Relaxed structures: MnZn3Te4

In MnZn3Te4, one Te atom in 16 was replaced by P or Bi. All runs used one cell of 32 atoms, in which the atoms and the lattice relaxed.

MnZn3Te4 (P-42m), spin-polarized, relaxed in PBEsol:
{"group": "P-42m", "cell": {"a": 6.104, "c": 6.077}, "sites": [["Mn", "1a", 0, 0, 0], ["Te", "4n", 0.2517, 0.2517, 0.7484], ["Zn", "1d", 0.5, 0.5, 0], ["Zn", "2f", 0, 0.5, 0.5]]}

MnZn3Te4 (P-42m), spin-polarized, relaxed in r2SCAN:
{"group": "P-42m", "cell": {"a": 6.172, "c": 6.161}, "sites": [["Mn", "1a", 0, 0, 0], ["Te", "4n", 0.254, 0.254, 0.7461], ["Zn", "1d", 0.5, 0.5, 0], ["Zn", "2f", 0, 0.5, 0.5]]}

MnZn3Te4 (P-42m), spin-polarized, relaxed in HISS:
{"group": "P-42m", "cell": {"a": 6.182, "c": 6.184}, "sites": [["Mn", "1a", 0, 0, 0], ["Te", "4n", 0.2558, 0.2558, 0.7442], ["Zn", "1d", 0.5, 0.5, 0], ["Zn", "2f", 0, 0.5, 0.5]]}

P substituting for Te in MnZn3Te4 (P-42m), 1 in 16, spin-polarized, relaxed in PBEsol:
32
Lattice="-6.0044 6.0044 0 -6.0345 -6.0345 0.0014 6.018 0.0136 12.1726" pbc="T T T"
Zn -9.008 -3.004 0.029
Mn -6.035 -0.031 0.007
Mn -5.897 -5.897 0.171
Zn -3.197 -3.197 0.179
P -4.545 -4.545 1.506
Te -1.515 -1.515 1.471
Te -4.501 1.503 1.532
Te -7.527 -1.522 1.578
Zn -5.867 -3.197 2.862
Zn -9.202 0.137 2.862
Zn -2.987 -0.029 3.047
Zn -6.034 3.017 3.047
Te -4.526 -1.575 4.502
Te -7.579 1.478 4.502
Te -1.465 1.521 4.513
Te -4.484 4.539 4.513
Mn -6.026 -0.021 6.021
Zn -2.983 3.022 6.046
Zn -3.025 -3.025 6.091
Mn 0.007 0.007 6.094
Te -1.519 -1.519 7.621
Te -4.502 1.502 7.567
Te -1.489 4.515 7.608
Te 1.518 1.518 7.664
Zn 0.005 -3.017 9.14
Zn -3.017 0.005 9.14
Zn 3.03 -0.008 9.183
Zn -0.008 3.03 9.183
Te -1.475 -4.53 10.697
Te -4.53 -1.475 10.697
Te 1.529 -1.547 10.685
Te -1.547 1.529 10.685

P substituting for Te in MnZn3Te4 (P-42m), 1 in 16, spin-polarized, relaxed in r2SCAN:
32
Lattice="-6.0782 6.0782 0 -6.1086 -6.1086 -0.0022 6.0956 0.0174 12.326" pbc="T T T"
Zn -9.12 -3.042 0.022
Mn -6.11 -0.032 0.005
Mn -5.965 -5.965 0.172
Zn -3.237 -3.237 0.18
P -4.575 -4.575 1.546
Te -1.549 -1.549 1.512
Te -7.636 -1.558 1.6
Te -4.543 1.535 1.561
Zn -5.931 -3.232 2.896
Zn -9.311 0.147 2.896
Zn -3.023 -0.026 3.084
Zn -6.104 3.055 3.084
Te -4.561 -1.602 4.546
Te -7.68 1.517 4.546
Te -1.498 1.556 4.552
Te -4.522 4.58 4.552
Mn -6.101 -0.023 6.102
Zn -3.02 3.058 6.118
Zn -3.057 -3.057 6.164
Mn 0.01 0.01 6.168
Te -1.55 -1.55 7.73
Te -4.541 1.537 7.679
Te -1.526 4.552 7.721
Te 1.554 1.554 7.773
Zn 0.004 -3.053 9.253
Zn -3.053 0.004 9.253
Zn 3.068 -0.006 9.297
Zn -0.006 3.068 9.297
Te -1.51 -4.567 10.808
Te 1.561 -1.579 10.8
Te -4.567 -1.51 10.808
Te -1.579 1.561 10.8

Bi substituting for Te in MnZn3Te4 (P-42m), 1 in 16, spin-polarized, relaxed in PBEsol:
32
Lattice="-6.1022 6.1022 0 -6.0772 -6.0772 0.0471 6.0427 -0.0596 12.2106" pbc="T T T"
Zn -3.043 3.06 0.046
Bi -4.631 -4.631 1.474
Te -7.602 -1.499 1.585
Te -1.538 -1.538 1.581
Te -4.563 1.539 1.558
Zn -6.123 -3.09 3.096
Zn -9.192 -0.021 3.096
Zn -3.073 -0.004 3.089
Zn -6.106 3.029 3.089
Te -4.577 -1.551 4.594
Te -7.653 1.525 4.594
Te -1.579 1.522 4.615
Te -4.58 4.524 4.615
Zn -3.047 -3.047 6.121
Mn -6.116 -0.014 6.125
Mn -0.025 -0.025 6.117
Zn -3.093 3.01 6.167
Te 1.525 1.525 7.622
Te -1.548 -1.548 7.679
Te -4.601 1.501 7.702
Te -1.556 4.547 7.653
Zn 3.028 -0.006 9.144
Zn -0.006 3.028 9.144
Zn -0.006 -3.047 9.197
Zn -3.047 -0.006 9.197
Te -1.545 -4.55 10.737
Te -4.55 -1.545 10.737
Te 1.531 -1.523 10.683
Te -1.523 1.531 10.683
Mn -0.169 5.933 12.119
Mn -0.049 -0.049 12.223
Zn -3.115 2.987 12.208

Bi substituting for Te in MnZn3Te4 (P-42m), 1 in 16, spin-polarized, relaxed in r2SCAN:
32
Lattice="-6.1692 6.1692 0 -6.1511 -6.1511 0.0421 6.1182 -0.051 12.385" pbc="T T T"
Zn -3.08 3.089 0.036
Bi -4.636 -4.636 1.541
Te -1.57 -1.57 1.607
Te -7.714 -1.544 1.617
Te -4.602 1.567 1.59
Zn -6.198 -3.124 3.148
Zn -9.293 -0.029 3.148
Zn -3.105 -0.005 3.125
Zn -6.174 3.065 3.125
Te -4.613 -1.579 4.644
Te -7.748 1.557 4.644
Te -1.611 1.552 4.665
Te -4.617 4.558 4.665
Zn -3.082 -3.082 6.206
Mn -6.182 -0.013 6.214
Mn -0.023 -0.023 6.203
Zn -3.123 3.046 6.252
Te 1.559 1.559 7.741
Te -1.579 -1.579 7.797
Te -4.634 1.535 7.822
Te -1.584 4.586 7.774
Zn -0.008 -3.082 9.323
Zn -3.082 -0.008 9.323
Zn 3.062 -0.003 9.271
Zn -0.003 3.062 9.271
Te 1.56 -1.551 10.811
Te -1.551 1.56 10.811
Te -1.58 -4.591 10.863
Te -4.591 -1.58 10.863
Mn -0.138 6.031 12.312
Mn -0.047 -0.047 12.399
Zn -3.146 3.024 12.364
